Relaxed structures: HfIn on amorphous Al2O3

The learned potential PET-MAD made the oxide and the electrode by melting and quenching. DFT then relaxed the atoms toward forces of 0.1 eV/Å.

A periodic stack of oxide and electrode (Al58Hf25In25O87), relaxed in r2SCAN:
195
Lattice="10.5 0 0 0 10.5 0 0 0 27.888" pbc="T T T"
O 6.462 3.489 0.227
Al 3.114 5.81 0.152
O 9.28 4.438 0.279
Al 0.53 0.406 0.378
O 6.735 5.975 0.376
Al 6.003 1.782 0.466
O 3.077 4.095 0.481
O 4.226 1.359 0.622
O 1.937 9.767 0.775
Al 3.773 10.103 0.769
O 1.268 6.025 0.906
Al 2.916 2.51 0.972
Al 1.357 7.852 0.975
Al 7.687 4.668 1.138
Al 5.912 7.513 1.093
O 9.992 8.187 1.216
Al 10.394 5.176 1.454
O 4.314 6.565 1.451
O 5.167 9.335 1.583
O 10.382 1.062 1.888
O 6.447 1.335 2.114
O 9.025 6.028 2.262
O 8.278 9.672 2.527
O 6.854 7.536 2.575
O 2.164 7.744 2.615
Al 6.513 10.078 2.635
O 2.494 2.247 2.686
O 0.431 4.032 2.671
Al 8.705 7.892 2.659
O 7.612 4.041 2.769
Al 0.717 2.301 2.867
Al 3.508 6.517 3.064
Al 9.441 0.338 3.354
Al 6.852 2.597 3.466
O 2.889 4.94 3.638
Al 8.32 5.42 3.866
O 8.117 1.419 3.98
O 5.109 2.94 4.013
Al 1.292 8.297 4.02
Al 3.269 3.126 4.129
O 10.414 9.391 4.128
Al 1.059 4.886 4.237
O 6.107 9.472 4.228
O 0.127 1.492 4.275
Al 6.302 7.557 4.346
O 4.442 7.285 4.421
O 8.579 7.284 4.384
O 6.635 5.744 4.639
O 9.752 4.843 4.827
O 1.109 6.662 4.782
O 2.436 9.192 4.992
O 1.65 3.408 5.128
O 7.215 3.229 5.396
O 3.625 1.702 5.499
Al 8.166 1.662 5.793
Al 5.318 2.371 5.753
Al 3.616 8.078 5.814
Al 0.637 2.097 5.852
Al 2.958 0.141 5.978
Al 6.139 9.786 5.993
Al 10.352 9.794 5.981
O 6.408 1.023 6.148
Al 6.625 4.759 6.103
O 6.829 8.109 6.149
O 8.875 0.096 6.158
Al 8.45 7.372 6.188
O 1.221 0.472 6.433
O 4.394 9.58 6.412
O 9.607 2.736 6.524
Al 9.536 4.52 6.578
Al 1.01 6.886 6.602
O 10.117 8.088 6.59
O 5.228 3.863 6.831
O 8.104 5.612 6.78
O 2.634 7.269 6.947
O 0.294 5.487 7.415
Hf 4.812 3.251 8.803
In 6.797 1.139 9.255
In 6.406 8.737 9.336
In 1.954 2.923 9.465
Hf 0.46 5.409 9.563
In 3.799 0.569 9.838
In 9.5 2.864 10.196
In 6.658 4.866 10.263
In 8.762 7.182 10.333
In 3.358 8.164 10.311
Hf 3.583 5.241 10.674
In 0.989 0.325 11.089
Hf 8.661 10.133 11.123
Hf 0.778 7.722 11.797
Hf 6.13 7.29 11.896
Hf 7.111 2.349 11.954
In 5.787 10.262 12.009
Hf 3.434 2.544 12.246
In 1.127 4.804 12.439
Hf 8.566 4.976 12.582
Hf 3.072 9.796 12.928
Hf 10.039 2.146 13.155
Hf 5.535 4.697 13.285
Hf 3.439 6.802 13.322
In 8.666 7.823 13.482
Hf 7.877 0.269 14.157
In 0.244 9.752 14.177
Hf 4.863 1.286 14.507
Hf 5.675 8.643 14.622
Hf 7.684 3.07 14.776
In 1.966 1.447 14.872
Hf 2.776 4.197 14.861
Hf 1.059 6.986 15.076
In 10.164 4.391 15.302
Hf 7.311 6.082 15.59
Hf 3.132 9.367 15.949
Hf 9.723 1.267 16.226
Hf 4.066 6.488 16.219
Hf 8.652 8.823 16.348
In 5.37 3.81 16.536
Hf 6.692 0.8 16.878
In 5.926 8.389 17.536
In 3.785 1.46 17.589
In 1.768 4.997 17.62
In 8.285 3.69 17.733
In 9.579 6.41 17.774
In 0.593 9.624 17.84
In 1.098 2.282 18.276
In 2.623 7.715 18.467
In 6.587 1.936 19.527
O 3.695 8.277 20.645
O 0.545 2.257 20.735
O 6.711 6.65 20.885
O 2.051 4.828 21.226
O 0.816 9.583 21.166
O 6.171 3.137 21.343
Al 5.081 7.439 21.329
Al 0.145 0.73 21.417
Al 6.274 4.907 21.491
O 9.818 7.037 21.562
Al 2.357 8.854 21.607
O 9.085 0.001 21.694
O 4.669 5.643 21.695
Al 0.833 6.065 21.667
Al 1.143 3.398 21.878
Al 8.084 6.782 21.995
Al 9.764 8.872 22.114
Al 3.502 4.508 22.405
O 1.922 7.275 22.392
O 5.409 8.63 22.635
O 6.915 0.54 22.651
O 2.582 2.946 22.751
O 7.508 5.28 22.806
O 8.121 8.3 22.847
Al 6.038 2.079 22.909
O 0.245 4.696 22.862
O 2.669 9.891 23.044
Al 8.615 1.02 23.245
O 0.073 1.206 23.217
O 4.863 3.513 23.498
Al 6.931 9.458 23.47
O 4.663 0.957 23.652
O 7.686 2.629 23.677
O 0.076 9.047 23.69
Al 4.357 9.602 23.759
O 3.276 5.4 23.992
Al 2.506 6.947 24.016
Al 3.466 2.144 24.06
Al 1.209 10.471 24.093
Al 7.625 4.277 24.278
Al 0.23 5.04 24.584
O 8.341 0.008 24.721
O 0.941 6.642 24.835
O 3.503 8.175 24.753
O 2.073 1.304 24.936
O 5.869 9.416 24.92
Al 4.45 4.535 25.056
O 9.065 4.801 25.174
Al 0.082 8.201 25.223
O 6.284 4.583 25.433
O 3.545 3.105 25.628
O 1.327 9.411 25.757
O 0.791 3.912 25.885
Al 1.941 2.577 26.156
Al 8.403 0.726 26.317
O 9.378 7.753 26.315
Al 2.861 8.714 26.298
O 9.052 2.257 26.44
Al 9.612 3.805 26.564
O 4.333 5.537 26.649
Al 5.983 9.612 26.635
O 4.224 9.594 27.011
O 6.713 0.701 27.092
Al 5.902 4.913 27.139
O 9.516 10.304 27.436
O 2.514 7.486 27.467
O 7.005 8.553 27.714
Al 8.889 8.621 27.689
O 1.574 1.838 27.757

A periodic stack of oxide and electrode (Al58Hf25In25O87), relaxed in r2SCAN:
195
Lattice="10.5 0 0 0 10.5 0 0 0 27.3234" pbc="T T T"
O 5.223 2.115 0.243
O 4.502 5.078 0.192
O 0.175 7.077 0.341
O 7.354 3.905 0.423
O 6.401 10.007 0.467
Al 6.296 8.287 0.552
O 0.871 1.347 0.681
Al 5.66 3.822 0.689
Al 1.19 3.113 0.756
O 7.985 7.758 0.993
Al 2.959 5.058 1.086
Al 6.19 0.975 1.275
O 0.91 9.29 1.353
Al 8.466 3.252 1.546
O 4.889 7.899 1.486
O 2.754 3.353 1.682
O 10.233 3.677 1.654
O 7.894 1.537 1.803
Al 1.277 0.331 2.122
O 2.069 6.205 2.123
Al 0.78 7.576 2.054
O 5.389 3.802 2.502
O 9.751 6.65 2.744
O 5.208 1.165 2.765
Al 3.862 2.543 2.827
Al 8.145 7.468 2.823
O 2.777 0.778 2.866
Al 8.605 0.436 2.994
O 8.303 4.239 3.036
O 6.618 6.506 2.974
Al 9.996 4.898 3.06
Al 5.037 7.395 3.113
O 10.371 0.573 3.18
O 8.049 9.26 3.223
Al 6.627 4.771 3.399
Al 4.181 0.031 3.673
O 4.058 6.154 3.909
O 1.345 7.845 3.867
Al 2.228 6.195 3.954
O 4.802 8.915 4.09
O 0.872 4.859 4.221
O 3.209 3.142 4.392
O 8.344 0.961 4.662
Al 10.371 0.652 4.991
O 8.015 7.416 4.968
O 6.772 4.778 5.123
Al 8.062 9.148 5.063
O 4.122 0.687 5.282
O 0.091 2.345 5.396
Al 0.735 8.629 5.383
Al 1.674 3.236 5.512
O 9.704 9.546 5.456
O 1.46 10.29 5.5
Al 4.172 2.552 5.833
Al 4.231 5.875 5.777
O 2.449 5.977 5.756
Al 5.17 8.884 5.917
Al 7.272 1.239 6.028
O 9.349 5.184 5.987
Al 7.763 6.017 5.984
O 6.724 9.91 5.992
O 5.87 2.234 6.12
O 5.348 7.167 6.137
Al 0.656 5.743 6.205
O 4.619 4.275 6.446
Al 2.825 0.356 6.497
Al 9.68 3.496 6.53
O 2.615 2.146 6.62
O 0.413 7.417 6.556
Al 6.432 3.861 6.661
O 8.121 2.701 6.777
O 0.871 4.125 6.898
O 3.725 9.253 6.911
O 7.085 5.341 7.544
In 0.447 8.402 8.778
Hf 3.22 9.146 8.852
In 3.692 1.387 9.513
In 4.194 4.224 9.64
Hf 6.887 5.552 9.571
In 6.268 10.348 9.675
In 8.84 3.444 9.829
In 2.227 6.251 9.784
In 8.35 8.309 9.837
Hf 1.284 3.462 10.1
In 8.913 0.638 10.627
In 5.012 7.753 10.581
Hf 6.147 2.576 11.073
Hf 9.887 6.086 11.051
In 1.506 0.381 11.188
In 2.305 8.21 11.852
Hf 4.677 10.454 12.272
Hf 3.133 2.557 12.446
In 7.718 4.58 12.472
Hf 4.685 5.363 12.466
Hf 7.239 7.528 12.524
Hf 10.219 2.559 12.558
Hf 1.548 4.979 12.806
Hf 9.795 9.286 13.085
In 7.467 0.835 13.281
Hf 4.595 8.042 14.045
In 5.489 3.091 14.118
Hf 9.417 6.469 14.09
Hf 2.112 10.194 14.284
Hf 1.693 7.153 14.512
In 1.647 2.754 15.036
Hf 6.549 5.896 15.001
In 8.871 3.632 15.148
Hf 9.805 0.858 15.223
Hf 7.418 9.058 15.163
Hf 4.627 0.451 15.363
Hf 3.515 5.174 15.467
Hf 0.034 8.681 16.072
Hf 0.342 5.364 16.542
Hf 3.262 8.348 16.638
In 7.201 1.438 16.68
In 4.993 3.153 17.077
In 1.786 0.537 17.202
In 8.424 7.177 17.367
In 5.401 6.493 17.698
In 7.722 4.463 17.795
In 2.16 3.5 17.901
In 5.806 9.455 17.91
Hf 9.873 2.376 18.104
In 8.843 10.052 18.091
O 9.411 2.493 20.177
Al 7.969 3.535 20.292
O 3.712 7.471 20.311
O 5.651 9.958 20.43
O 2.346 4.643 20.518
Al 2.57 6.305 20.827
O 0.931 7.159 20.872
Al 4.452 8.845 21.086
O 1.328 1.929 21.192
O 6.664 2.492 21.246
O 2.906 9.817 21.24
Al 6.64 0.574 21.34
O 8.311 5.073 21.279
O 0.153 10.064 21.335
Al 10.081 1.357 21.408
Al 9.681 6.423 21.369
Al 1.403 8.84 21.397
O 8.352 0.384 21.602
O 3.756 2.328 21.617
Al 2.231 3.382 21.634
O 8.752 7.816 21.705
Al 2.622 0.915 21.877
Al 5.227 3.183 22.041
O 5.482 4.937 22.143
Al 9.157 9.413 22.112
O 2.913 6.272 22.642
Al 7.213 5.232 22.702
O 4.879 8.254 22.751
O 10.381 5.829 22.893
O 5.917 0.309 22.964
O 10.051 2.084 23.07
Al 4.683 6.412 23.17
O 1.347 8.472 23.161
Al 1.376 6.721 23.412
O 1.967 0.707 23.512
O 2.204 3.488 23.463
O 6.527 6.499 23.71
O 9.595 9.7 23.824
O 5.203 2.931 23.855
O 8.205 4.352 23.914
Al 5.332 9.38 24.172
Al 0.886 9.911 24.223
Al 6.068 1.449 24.293
Al 1.041 2.22 24.29
Al 8.945 2.757 24.26
Al 3.647 3.699 24.569
Al 9.81 5.296 24.557
O 7.815 1.427 24.808
O 4.212 5.432 24.767
O 7.09 9.053 24.799
O 0.91 6.15 25.012
O 10.298 3.585 25.095
Al 7.207 7.284 25.085
Al 8.49 10.179 25.108
O 5.031 0.441 25.247
O 4.294 8.321 25.27
O 0.367 0.901 25.39
O 8.832 6.75 25.551
O 3.096 2.56 25.777
O 1.387 9.119 25.773
Al 4.487 6.479 26.23
Al 3.024 8.845 26.384
Al 4.018 1.225 26.479
O 6.158 7.082 26.496
O 9.349 9.559 26.586
Al 1.333 6.274 26.654
O 2.893 7.069 26.901
Al 0.582 10.363 26.871
Al 9.218 7.797 27.038
O 1.64 4.652 27.25
O 3.153 10.394 27.171

A periodic stack of oxide and electrode (Al58Hf25In25O87), relaxed in r2SCAN:
195
Lattice="10.5 0 0 0 10.5 0 0 0 27.5641" pbc="T T T"
O 4.971 3.009 0.135
Al 1.884 8.425 0.089
Al 4.063 1.479 0.176
O 8.305 9.793 0.246
Al 9.717 5.546 0.45
O 5.961 7.766 0.355
O 5.396 0.186 0.488
O 9.156 3.835 0.638
Al 2.486 5.827 0.578
Al 6.546 3.477 0.748
Al 4.726 9.046 0.673
O 7.5 1.997 0.931
O 8.56 6.66 0.921
Al 7.066 0.302 1.004
O 10.187 0.98 1.106
Al 10 9.746 1.1
O 0.795 5.46 1.191
O 2.837 7.382 1.409
Al 6.972 6.749 1.505
O 1.44 9.632 1.456
Al 1.563 1.212 1.587
O 6.142 5.07 1.607
Al 9.286 2.384 1.717
O 3.429 1.617 1.985
O 2.994 4.813 2.133
O 0.783 2.785 2.262
O 4.332 9.21 2.398
Al 1.294 4.443 2.587
Al 4.664 5.052 2.681
O 7.039 10.138 2.653
O 9.787 9.169 2.852
O 7.115 7.576 3.008
Al 3.487 7.779 3.024
Al 1.051 9.465 3.216
O 8.514 2.399 3.263
O 1.321 0.657 3.409
Al 4.041 2.241 3.534
O 4.676 6.578 3.523
Al 5.456 9.956 3.555
Al 8.152 9.069 3.672
O 5.049 3.747 3.772
O 5.445 1.187 3.94
O 2.043 8.209 4.012
Al 0.929 2.28 4.127
O 0.464 4.265 4.133
Al 7.274 1.66 4.224
O 2.646 2.791 4.524
Al 6.285 7.304 4.585
O 5.414 8.803 4.806
O 8.128 0.204 4.857
O 8.027 8.06 5.151
Al 5.678 4.105 5.487
O 2.214 5.711 5.511
O 0.177 1.592 5.555
O 6.957 2.831 5.562
O 6.476 5.761 5.554
Al 0.222 5.057 5.718
O 0.015 6.878 5.743
Al 1.754 7.393 5.669
Al 2.726 4.062 5.898
Al 9.34 0.539 6.051
O 9.052 4.639 6.31
Al 9.241 7.939 6.371
O 4.312 3.919 6.479
O 1.143 3.765 6.734
O 9.938 9.529 6.745
Al 8.08 3.211 6.891
Al 7.664 5.679 6.937
O 1.991 8.552 6.885
O 9.041 1.823 7.293
Al 0.386 2.249 7.291
O 8.385 7.094 7.667
O 7.077 4.29 7.85
O 1.342 0.822 7.867
Al 0.962 9.505 7.876
In 5.787 8.535 8.708
In 0.885 6.136 9.271
In 3.727 3.566 9.62
Hf 1.75 1.238 9.803
Hf 8.395 7.588 9.8
In 7.071 4.653 10.14
In 10.107 3.096 10.266
In 3.522 9.53 10.39
In 9.743 10.103 10.429
Hf 4.395 6.619 10.511
In 5.417 1.502 10.809
Hf 1.363 7.987 11.522
Hf 2.054 4.928 11.628
Hf 9.61 5.584 11.624
Hf 6.435 9.342 11.572
Hf 6.85 6.643 12.406
In 2.9 2.151 12.5
Hf 4.98 4.279 12.457
Hf 0.788 0.227 12.891
In 7.745 3.576 12.925
Hf 9.216 8.387 12.955
In 8.395 0.828 13.051
Hf 3.83 6.905 13.411
In 3.788 9.87 13.451
Hf 0.118 3.108 13.697
In 0.809 6.207 13.936
Hf 5.676 1.611 13.955
In 2.889 4.189 14.605
Hf 6.727 9.366 14.605
Hf 8.568 5.653 14.824
Hf 1.44 8.858 15.014
Hf 2.307 1.258 15.486
In 5.91 6.818 15.516
Hf 9.898 0.362 15.675
Hf 5.675 4.046 15.697
In 8.4 2.888 16.047
Hf 0.347 4.566 16.44
Hf 4.122 9.141 16.363
In 9.524 7.819 16.687
Hf 6.176 0.913 16.786
In 2.39 6.752 16.856
In 3.08 3.842 17.538
Hf 7.81 5.455 17.753
In 6.769 8.66 17.839
In 0.691 2.074 18.042
Hf 1.103 9.415 18.06
In 4.893 6.313 18.179
In 8.646 0.3 18.419
In 3.598 0.615 18.453
In 5.775 3.12 18.62
O 9.071 5.62 19.336
Al 10.043 7.093 19.788
O 0.837 8.421 19.987
Al 10.11 4.314 20.053
O 0.311 2.689 20.286
O 0.793 5.639 20.402
O 4.999 3.835 20.696
Al 5.243 5.593 20.659
O 3.388 1.22 20.776
O 8.968 0.528 20.954
O 8.898 7.856 21.051
Al 3.734 2.852 21.32
Al 9.582 2.102 21.4
O 8.903 3.813 21.391
Al 2.252 5.624 21.434
O 6.789 5.88 21.45
O 3.906 6.381 21.634
Al 1.467 8.553 21.614
Al 9.143 9.499 21.744
O 3.088 9.148 21.912
Al 3.739 0.325 22.225
O 2.612 4.003 22.171
Al 7.467 7.403 22.245
Al 7.721 4.685 22.405
O 1.578 6.962 22.455
O 0.27 9.45 22.571
O 5.842 8.064 22.747
Al 4.097 7.834 22.757
O 4.227 2.122 22.93
O 7.937 9.167 22.989
O 9.851 1.903 23.18
O 6.988 3.493 23.385
O 8.221 6.172 23.396
O 4.653 10.185 23.556
Al 6.359 9.621 23.766
Al 5.761 2.414 23.915
Al 3.123 3.69 23.948
O 0.053 4.895 23.956
Al 1.19 6.24 24.027
O 6.932 0.959 24.192
Al 0.093 3.173 24.245
Al 0.4 9.359 24.346
Al 8.687 1.216 24.415
O 2.687 5.385 24.447
O 3.531 7.915 24.488
O 0.089 7.56 24.615
O 1.773 2.652 24.677
O 4.663 3.522 24.882
Al 9.154 6.446 24.852
O 1.832 10.194 24.927
O 9.446 10.184 25.082
Al 3.999 9.621 25.27
O 9.298 2.602 25.447
O 5.83 9.084 25.433
Al 2.267 1.229 25.71
O 5.342 6.192 25.677
Al 3.484 6.469 25.66
O 8.081 7.64 25.759
O 3.997 0.905 25.868
Al 6.326 7.558 26.136
O 9.447 5.351 26.233
Al 5.109 4.407 26.351
Al 8.999 9.01 26.396
Al 8.611 3.812 26.489
O 6.915 4.114 26.663
O 1.992 6.91 26.668
O 3.63 5.146 27.008
O 3.467 9.072 27.004
O 0.049 8.75 27.235
O 2.171 1.491 27.447
